Relaxed structures: C2221 Y3TaO7(100) on Pm-3m SrZrO3(110)

1 cell of Y3TaO7(100) on 3 of SrZrO3(110), with [001] along [1-11]; the film is strained by −3.1% and −3.4% in the plane and +3.4% along its normal. The learned potential PET-MAD placed the film on the substrate, for up to three pairs of terminations. DFT then relaxed up to 6 Å on each side of the interface, with the rest of the substrate held and the rest of the film rigid, and the same atoms of each slab alone.

The interface (133 O, 21 Sr, 10 Ta, 30 Y and 21 Zr atoms), relaxed in r2SCAN+rVV10:
215
Lattice="4.1398 5.8546 0 -8.2797 5.8546 0 0 0 53.76" pbc="T T F"
O -6.205 4.827 7.101
O -2.065 4.827 7.101
O 2.075 4.827 7.101
O 0.002 2.68 7.81
O -4.138 8.534 7.81
O 0.002 8.535 7.81
Sr 0.002 0.119 7.958
Zr -2.068 3.133 8.013
Zr 2.072 3.133 8.013
Sr -4.138 5.974 7.958
Sr 0.002 5.974 7.958
Zr -2.068 8.988 8.013
O -6.208 7.019 9.172
O -2.068 7.019 9.172
O 2.071 7.019 9.172
O -2.071 4.005 9.773
O 2.069 4.005 9.773
O -2.071 9.86 9.773
Zr -6.21 5.888 10.85
Zr -2.07 5.888 10.85
Zr 2.07 5.888 10.85
O -4.139 5.761 10.891
O 0 5.761 10.891
O -4.139 11.615 10.891
Sr -4.14 3.079 11.056
Sr 0 3.079 11.056
Sr -4.14 8.934 11.056
O -2.07 1.464 12.366
O -6.21 4.391 12.366
O -2.07 4.391 12.366
O 2.07 4.391 12.366
O -6.21 7.318 12.366
O -2.07 7.318 12.366
Sr 0 0 13.83
O -4.14 2.927 13.83
Zr -2.07 2.927 13.83
O 0 2.927 13.83
Zr 2.07 2.927 13.83
Sr -4.14 5.855 13.83
Sr 0 5.855 13.83
O -4.14 8.782 13.83
Zr -2.07 8.782 13.83
O -2.07 1.464 15.293
O -6.21 4.391 15.293
O -2.07 4.391 15.293
O 2.07 4.391 15.293
O -6.21 7.318 15.293
O -2.07 7.318 15.293
O 0 0 16.757
Sr -4.14 2.927 16.757
Sr 0 2.927 16.757
Zr -6.21 5.855 16.757
O -4.14 5.855 16.757
Zr -2.07 5.855 16.757
O 0 5.855 16.757
Zr 2.07 5.855 16.757
Sr -4.14 8.782 16.757
O -2.07 1.464 18.221
O -6.21 4.391 18.221
O -2.07 4.391 18.221
O 2.07 4.391 18.221
O -6.21 7.318 18.221
O -2.07 7.318 18.221
Sr 0 0 19.684
O -4.14 2.927 19.684
Zr -2.07 2.927 19.684
O 0 2.927 19.684
Zr 2.07 2.927 19.684
Sr -4.14 5.855 19.684
Sr 0 5.855 19.684
O -4.14 8.782 19.684
Zr -2.07 8.782 19.684
O -2.07 1.464 21.148
O -6.21 4.391 21.148
O -2.07 4.391 21.148
O 2.07 4.391 21.148
O -6.21 7.318 21.148
O -2.07 7.318 21.148
O -4.118 11.658 22.279
Sr -0.091 8.719 22.374
Sr 0.098 2.981 22.514
Sr -4.301 8.805 22.485
Zr 2.184 5.882 22.644
O -4.202 5.711 22.684
Zr -2.094 5.747 22.706
Zr -6.284 5.873 22.66
O 0.007 5.914 22.742
O -2.202 3.745 23.341
O -2.413 7.64 23.712
O 2.243 4.346 24.046
O -6.231 7.413 24.115
O -1.762 1.263 24.343
O -6.381 4.699 24.509
O 0.031 3.42 25.056
Zr -1.943 3.141 25.155
Sr -4.362 6.082 25.241
O -1.998 5.383 25.273
Sr 0.459 5.896 25.257
O -0.021 8.606 25.288
Zr -2.2 8.711 25.3
Zr 1.955 3.041 25.633
O -4.251 8.718 25.686
Sr -4.022 11.361 26.718
O 2.006 4.594 27.078
O -2.067 7.927 27.189
O -4.167 5.016 27.305
O 0.778 2.062 27.401
O -1.894 3.106 27.357
Y -1.889 5.545 27.503
O 0.235 6.499 27.583
Y 0.046 8.668 27.592
O 2.925 6.572 28.708
Ta -0.451 2.476 28.781
Ta 1.354 5.44 28.843
O -2.967 10.684 28.815
O -0.331 4.406 28.913
Y -4.931 5.543 29.323
O -2.697 6.12 29.318
O -4.9 7.684 29.253
Y -2.857 8.392 29.361
O -0.728 9.16 29.492
O 2.3 4.401 30.135
O 0.503 1.924 30.367
O 0.571 6.378 30.381
O -1.769 3.002 30.513
Y -4.03 11.364 30.652
Y -1.461 5.306 30.89
Y -5.724 8.277 31.13
Y 0.278 8.45 31.239
O -3.653 9.319 31.373
O -6.071 5.888 31.465
O -1.825 7.418 31.483
O -3.539 4.944 31.648
Y -0.691 2.474 32.551
O 3.524 6.099 32.812
O 1.462 3.173 32.889
O -0.767 4.721 32.949
Ta -4.851 5.441 32.937
O -4.456 7.356 32.907
Ta -2.772 8.357 32.921
O -1.127 9.403 32.949
O 1.308 7.707 32.995
Y 1.357 5.448 33.206
O -1.935 7.353 34.319
O -3.63 9.392 34.315
O -3.73 4.878 34.519
O -5.976 6.013 34.514
Y -5.681 8.316 34.721
Y 0.117 8.428 34.723
Y -1.624 5.276 35.012
Y -3.939 11.467 35.009
O 2.271 4.581 35.216
O 0.446 6.308 35.218
O 0.546 2.062 35.425
O -1.969 2.969 35.425
Y -4.851 5.446 36.521
Ta -0.711 2.515 36.796
O -0.299 4.419 36.792
Ta 1.359 5.443 36.788
O -2.659 6.098 36.793
O 3.016 6.466 36.794
O -4.923 7.686 36.795
O -0.642 9.059 36.793
O -2.907 10.647 36.792
Y -2.782 8.375 37.059
O 2.205 4.425 38.172
O 0.51 6.465 38.168
O 0.41 1.951 38.372
O -1.836 3.085 38.367
Y -1.541 5.389 38.574
Y -4.022 11.355 38.576
Y -5.764 8.204 38.865
Y 0.201 8.54 38.861
O -1.869 7.509 39.068
O -3.694 9.235 39.071
O -3.594 4.99 39.278
O -6.109 5.896 39.277
Y -0.711 2.519 40.374
O 1.481 3.17 40.646
O -0.783 4.758 40.648
Ta -4.851 5.442 40.648
O 3.498 6.132 40.646
O -4.439 7.346 40.644
O 1.232 7.72 40.645
Ta -2.781 8.37 40.64
O -1.123 9.393 40.647
Y 1.404 5.449 40.972
O -3.663 9.507 41.852
O -3.69 4.856 42.194
O -6.005 6.021 42.172
O -1.992 7.44 42.194
Y -5.635 8.328 42.447
Y 0.142 8.363 42.398
Y -1.557 5.314 42.702
O 0.462 6.281 42.917
Y -3.888 11.437 42.913
O -1.825 2.918 42.979
O 2.355 4.603 42.95
O 0.695 2.009 43.503
Y -4.848 5.441 44.064
O -4.641 7.58 44.196
Ta -0.82 2.52 44.461
O -0.321 4.434 44.484
O -0.406 8.98 44.517
O -2.731 10.474 44.484
Ta 1.542 5.162 44.652
O -2.661 5.818 44.662
O 2.98 6.51 44.736
Y -2.719 8.294 44.724
O 2.065 3.811 45.631
O 0.62 6.24 46.087
O -1.757 3.115 46.179
Y -1.391 5.396 46.233
Y 0.264 8.267 46.359
O -1.751 7.561 46.663

The strained slab of C2221 Y3TaO7(100) alone (70 O, 10 Ta and 30 Y atoms), relaxed in r2SCAN+rVV10:
110
Lattice="4.1398 5.8546 0 -8.2797 5.8546 0 0 0 33.6" pbc="T T F"
O -3.783 4.642 6.946
Y -1.656 5.177 7.328
Y 0.472 8.377 7.344
O -1.601 2.942 7.45
O 0.405 6.156 7.369
O 1.125 3.33 8.44
O -2.533 6.309 8.832
Y -4.782 5.423 8.884
O 2.84 6.547 8.902
Ta -0.545 2.6 9.108
Ta 1.264 5.31 9.076
O -0.552 8.908 9.088
O -2.747 10.62 9.073
O -0.657 4.596 9.183
O -4.827 7.526 9.367
Y -2.845 8.441 9.479
O 0.455 6.388 10.407
O -1.82 3.028 10.575
O 2.218 4.518 10.551
O 0.392 1.887 10.661
Y -4.048 11.374 10.689
Y -1.662 5.419 10.906
Y -5.777 8.227 11.149
Y 0.212 8.481 11.15
O -3.799 4.989 11.299
O -1.887 7.523 11.357
O -3.712 9.308 11.418
O -6.28 5.936 11.762
Y -0.712 2.475 12.666
O -0.848 4.76 12.896
Ta -4.906 5.449 12.914
O 3.466 6.121 12.934
O -4.392 7.316 12.896
O 1.226 7.722 12.92
Ta -2.781 8.407 12.939
O -1.084 9.377 12.92
O 1.44 3.156 12.955
Y 1.35 5.446 13.19
O -1.942 7.351 14.303
O -3.637 9.39 14.299
O -3.737 4.876 14.503
O -5.983 6.01 14.498
Y -5.688 8.314 14.705
Y 0.11 8.425 14.707
Y -1.631 5.274 14.996
Y -3.946 11.465 14.992
O 2.264 4.579 15.2
O 0.439 6.306 15.202
O 0.539 2.06 15.409
O -1.976 2.966 15.408
Y -4.859 5.444 16.505
Ta -0.718 2.513 16.78
O -0.306 4.417 16.775
Ta 1.351 5.44 16.771
O -2.666 6.095 16.777
O 3.009 6.464 16.778
O -4.93 7.683 16.779
O -0.649 9.057 16.777
O -2.914 10.645 16.776
Y -2.789 8.373 17.043
O 2.198 4.423 18.156
O 0.503 6.463 18.152
O 0.403 1.949 18.356
O -1.843 3.083 18.35
Y -1.548 5.386 18.558
Y -4.03 11.353 18.559
Y -5.771 8.201 18.849
Y 0.193 8.538 18.845
O -1.876 7.506 19.052
O -3.701 9.233 19.054
O -3.601 4.987 19.262
O -6.116 5.894 19.261
Y -0.719 2.517 20.358
O 1.474 3.168 20.63
O -0.79 4.756 20.631
Ta -4.858 5.44 20.632
O 3.491 6.13 20.629
O -4.446 7.344 20.628
O 1.225 7.717 20.629
Ta -2.788 8.368 20.624
O -1.131 9.391 20.631
Y 1.397 5.447 20.956
O -3.67 9.505 21.835
O -3.697 4.853 22.178
O -6.012 6.019 22.155
O -1.999 7.438 22.178
Y -5.642 8.326 22.43
Y 0.135 8.361 22.382
Y -1.564 5.312 22.686
O 2.348 4.601 22.934
O 0.454 6.279 22.901
Y -3.895 11.435 22.897
O -1.832 2.916 22.963
O 0.688 2.006 23.487
Y -4.855 5.439 24.048
O -4.648 7.578 24.18
Ta -0.827 2.518 24.445
O -0.328 4.432 24.468
O -0.413 8.977 24.501
O -2.738 10.472 24.468
Ta 1.535 5.159 24.636
O -2.668 5.816 24.646
O 2.973 6.508 24.72
Y -2.726 8.291 24.707
O 2.058 3.809 25.615
O 0.613 6.238 26.07
O -1.764 3.113 26.163
Y -1.398 5.394 26.217
Y 0.256 8.265 26.343
O -1.758 7.559 26.647

The interface (133 O, 21 Sr, 10 Ta, 30 Y and 21 Zr atoms), relaxed in r2SCAN+rVV10:
215
Lattice="4.1398 5.8546 0 -8.2797 5.8546 0 0 0 53.76" pbc="T T F"
O -6.205 4.827 7.213
O -2.065 4.827 7.213
O 2.075 4.827 7.213
O 0.002 2.68 7.921
O -4.138 8.534 7.921
O 0.002 8.535 7.921
Sr 0.002 0.119 8.07
Zr -2.068 3.133 8.124
Zr 2.072 3.133 8.124
Sr -4.138 5.974 8.07
Sr 0.002 5.974 8.07
Zr -2.068 8.988 8.124
O -6.208 7.019 9.284
O -2.068 7.019 9.284
O 2.071 7.019 9.284
O -2.071 4.005 9.884
O 2.069 4.005 9.884
O -2.071 9.86 9.884
O -4.139 5.761 11.003
O 0 5.761 11.003
Zr -6.21 5.888 10.962
Zr -2.07 5.888 10.962
Zr 2.07 5.888 10.962
O -4.139 11.615 11.003
Sr -4.14 3.079 11.168
Sr 0 3.079 11.168
Sr -4.14 8.934 11.168
O -2.07 1.464 12.478
O -6.21 4.391 12.478
O -2.07 4.391 12.478
O 2.07 4.391 12.478
O -6.21 7.318 12.478
O -2.07 7.318 12.478
Sr 0 0 13.942
O -4.14 2.927 13.942
Zr -2.07 2.927 13.942
O 0 2.927 13.942
Zr 2.07 2.927 13.942
Sr -4.14 5.855 13.942
Sr 0 5.855 13.942
O -4.14 8.782 13.942
Zr -2.07 8.782 13.942
O -2.07 1.464 15.405
O -6.21 4.391 15.405
O -2.07 4.391 15.405
O 2.07 4.391 15.405
O -6.21 7.318 15.405
O -2.07 7.318 15.405
O 0 0 16.869
Sr -4.14 2.927 16.869
Sr 0 2.927 16.869
Zr -6.21 5.855 16.869
O -4.14 5.855 16.869
Zr -2.07 5.855 16.869
O 0 5.855 16.869
Zr 2.07 5.855 16.869
Sr -4.14 8.782 16.869
O -2.07 1.464 18.333
O -6.21 4.391 18.333
O -2.07 4.391 18.333
O 2.07 4.391 18.333
O -6.21 7.318 18.333
O -2.07 7.318 18.333
Sr 0 0 19.796
O -4.14 2.927 19.796
Zr -2.07 2.927 19.796
O 0 2.927 19.796
Zr 2.07 2.927 19.796
Sr -4.14 5.855 19.796
Sr 0 5.855 19.796
O -4.14 8.782 19.796
Zr -2.07 8.782 19.796
O -2.07 1.464 21.26
O -6.21 4.391 21.26
O -2.07 4.391 21.26
O 2.07 4.391 21.26
O -6.21 7.318 21.26
O -2.07 7.318 21.26
Sr -0.015 8.747 22.498
Sr 0.059 2.775 22.61
O -0.018 6.124 22.579
Sr -4.103 8.872 22.596
Zr -6.179 5.819 22.787
Zr 2.025 5.814 22.77
Zr -2.035 5.866 22.761
O -4.1 5.956 22.794
O -4.157 11.596 22.789
O -1.927 9.776 23.724
O 1.526 4.188 23.93
O -1.872 4.195 24.114
O -6.273 7.25 24.243
O 2.066 7.095 24.429
O -1.962 7.066 24.513
O -4.121 9.03 25.25
Sr -4.166 6.539 25.544
Zr -2.028 2.95 25.627
Zr 2.096 3.15 25.641
Sr 0.018 5.855 25.621
Zr -2.043 8.963 25.578
Sr -8.147 5.849 25.765
O -0.029 2.546 26.017
O -5.67 4.928 26.077
O 0.065 8.411 26.093
O 2.015 4.847 26.509
O -1.991 4.125 27.255
O -5.925 7.671 27.321
Y -4.329 4.17 27.779
O -2.419 9.113 27.795
O -3.696 6.319 28
O -8.01 5.827 28.187
Y 0.431 2.434 28.277
Ta -4.977 7.124 29.114
O 0.7 4.513 29.208
Ta -3.26 10.242 29.185
O -5.626 5.255 29.333
O -4.752 9.027 29.281
O -1.275 2.073 29.542
O -3.565 3.373 29.556
Y -1.492 4.403 29.684
O -1.204 6.534 29.699
Y 0.831 7.036 29.841
O -6.75 7.671 30.115
Y 2.048 3.974 30.943
O -4.282 6.78 30.912
O -2.411 9.295 30.927
O -4.239 10.971 30.87
Y -4.558 4.436 31.245
Y -0.294 1.37 31.413
Y -2.156 7.178 31.52
O -0.031 3.671 31.72
O -2.423 4.808 31.741
O 1.661 6.127 31.735
O -0.006 8.178 31.932
Y -3.355 10.099 32.885
O -5.484 9.371 33.134
O -1.612 2.278 33.213
Ta -1.181 4.194 33.22
O -0.782 6.106 33.24
O -7.499 6.543 33.184
O -5.329 4.878 33.293
Ta 0.866 7.123 33.272
O -3.165 7.864 33.325
Y -5.321 7.127 33.512
O 0.06 3.74 34.621
O -2.428 4.658 34.625
O 1.795 6.256 34.82
O -0.023 7.995 34.825
Y -0.271 1.448 35.027
Y -2.099 6.951 35.029
Y 2.119 4.14 35.315
Y -4.489 4.259 35.318
O -4.207 6.554 35.524
O -6.443 7.699 35.522
O -2.41 9.019 35.73
O -4.103 11.088 35.731
Y 0.886 7.127 36.827
O -1.118 1.952 37.101
O -3.37 3.557 37.099
O 1.002 4.839 37.099
O -5.739 5.222 37.097
O -1.25 6.446 37.099
Ta -5.327 7.127 37.094
O -4.915 9.03 37.1
Ta -3.257 10.054 37.102
Y -1.182 4.2 37.365
O -4.08 6.667 38.474
O -6.568 7.585 38.478
O -2.345 9.183 38.672
O -4.163 10.923 38.678
Y 2.041 4.024 38.882
Y -4.411 4.375 38.88
Y -0.349 1.332 39.171
Y -2.021 7.067 39.167
O -0.067 3.627 39.377
O -2.303 4.772 39.374
O 1.73 6.092 39.583
O 0.037 8.161 39.584
Y -3.254 10.055 40.68
Ta -1.187 4.199 40.946
O -1.599 2.295 40.95
O -5.258 4.879 40.953
O -0.775 6.103 40.953
O -7.51 6.485 40.952
Ta 0.883 7.127 40.954
O -3.138 7.767 40.951
O -5.39 9.373 40.952
Y -5.331 7.066 41.288
O 0.065 3.8 42.367
O -2.366 4.626 42.483
O 1.801 6.169 42.505
O 0.006 8.05 42.475
Y -0.191 1.315 42.736
Y -2.116 7.038 42.735
O -3.893 10.784 42.933
Y 2.204 4.034 42.953
O -4.18 6.479 43.21
Y -4.503 4.22 43.277
O -6.415 7.646 43.257
O -2.287 8.916 43.949
O -1.197 2.213 44.423
Y -1.079 4.248 44.413
Y 1.119 6.991 44.49
O -4.866 9.093 44.626
O -1.089 6.454 44.692
Ta -3.413 10.501 44.816
O -5.766 5.32 44.926
Ta -5.106 7.138 44.958
O 0.956 4.681 45.089
O -3.818 3.098 45.178
O 3.459 5.727 45.409
O -3.548 6.925 45.891
Y -1.708 8.181 45.903
O -6.261 7.758 46.337
Y 2.464 3.96 46.441
O -3.293 9.638 46.546

The strained slab of C2221 Y3TaO7(100) alone (70 O, 10 Ta and 30 Y atoms), relaxed in r2SCAN+rVV10:
110
Lattice="4.1398 5.8546 0 -8.2797 5.8546 0 0 0 32" pbc="T T F"
O -5.67 6.966 6.573
Y -4.704 4.596 6.682
O -2.407 9.452 6.727
Y 0.723 2.195 7.199
O -8.215 5.886 7.222
O -3.34 6.096 7.757
O -3.531 3.336 7.915
O 0.738 4.467 7.863
Ta -3.346 10.32 8.142
O -4.812 9.047 8.164
O -1.142 2.201 8.341
Y 1.005 6.942 8.344
Ta -4.826 7.129 8.308
O -5.709 5.308 8.491
Y -1.457 4.426 8.609
O -0.933 6.516 8.777
O -6.717 7.716 9.129
O -2.464 9.234 9.83
Y 2.02 4.023 9.892
O -4.281 10.97 9.87
Y -4.57 4.408 10.181
O -4.422 6.793 10.2
Y -0.323 1.393 10.31
Y -2.136 7.166 10.431
O 1.628 6.241 10.465
O -0.06 3.726 10.555
O -2.437 4.764 10.596
O -0.033 8.279 10.941
Y -3.357 10.093 11.813
O -5.511 9.392 12.021
O -1.591 2.267 12.089
Ta -1.18 4.184 12.12
O -0.767 6.088 12.097
O -7.502 6.568 12.062
Ta 0.863 7.134 12.126
O -5.344 4.859 12.192
O -3.119 7.894 12.251
Y -5.314 7.121 12.39
O 0.067 3.734 13.5
O -2.42 4.652 13.504
O 1.803 6.25 13.698
O -0.015 7.99 13.704
Y -0.264 1.442 13.905
Y -2.091 6.945 13.907
Y 2.127 4.134 14.193
Y -4.482 4.253 14.197
O -4.199 6.548 14.402
O -6.435 7.694 14.4
O -2.403 9.014 14.609
O -4.095 11.082 14.61
Y 0.894 7.122 15.706
O -1.111 1.946 15.979
O -3.363 3.552 15.978
O 1.009 4.833 15.977
O -5.731 5.217 15.976
O -1.243 6.44 15.977
Ta -5.319 7.121 15.972
O -4.907 9.025 15.979
Ta -3.25 10.048 15.98
Y -1.174 4.194 16.243
O -4.073 6.661 17.352
O -6.56 7.579 17.357
O -2.337 9.178 17.551
O -4.155 10.917 17.556
Y 2.049 4.018 17.76
Y -4.403 4.369 17.758
Y -0.342 1.326 18.049
Y -2.013 7.061 18.046
O -0.059 3.621 18.255
O -2.295 4.766 18.253
O 1.737 6.086 18.462
O 0.044 8.155 18.462
Y -3.246 10.049 19.558
O -1.592 2.289 19.829
Ta -1.179 4.193 19.825
O -5.25 4.873 19.832
O -0.767 6.097 19.831
O -7.502 6.479 19.83
Ta 0.89 7.121 19.833
O -3.13 7.761 19.83
O -5.382 9.367 19.83
Y -5.323 7.06 20.166
O 0.073 3.794 21.245
O -2.358 4.62 21.361
O 1.809 6.164 21.383
O 0.014 8.044 21.354
Y -0.183 1.31 21.615
Y -2.109 7.032 21.613
Y 2.212 4.028 21.831
O -3.885 10.778 21.811
O -4.173 6.473 22.088
O -6.408 7.64 22.135
Y -4.495 4.214 22.155
O -2.279 8.911 22.828
O -1.189 2.207 23.301
Y -1.071 4.242 23.291
Y 1.127 6.985 23.369
O -4.858 9.088 23.504
O -1.081 6.448 23.57
Ta -3.405 10.495 23.695
O -5.758 5.314 23.804
Ta -5.098 7.133 23.837
O 0.964 4.676 23.968
O -3.81 3.092 24.057
O 3.467 5.721 24.287
O -3.541 6.92 24.769
Y -1.7 8.175 24.782
O -6.253 7.752 25.216
Y 2.472 3.954 25.319
O -3.286 9.632 25.424
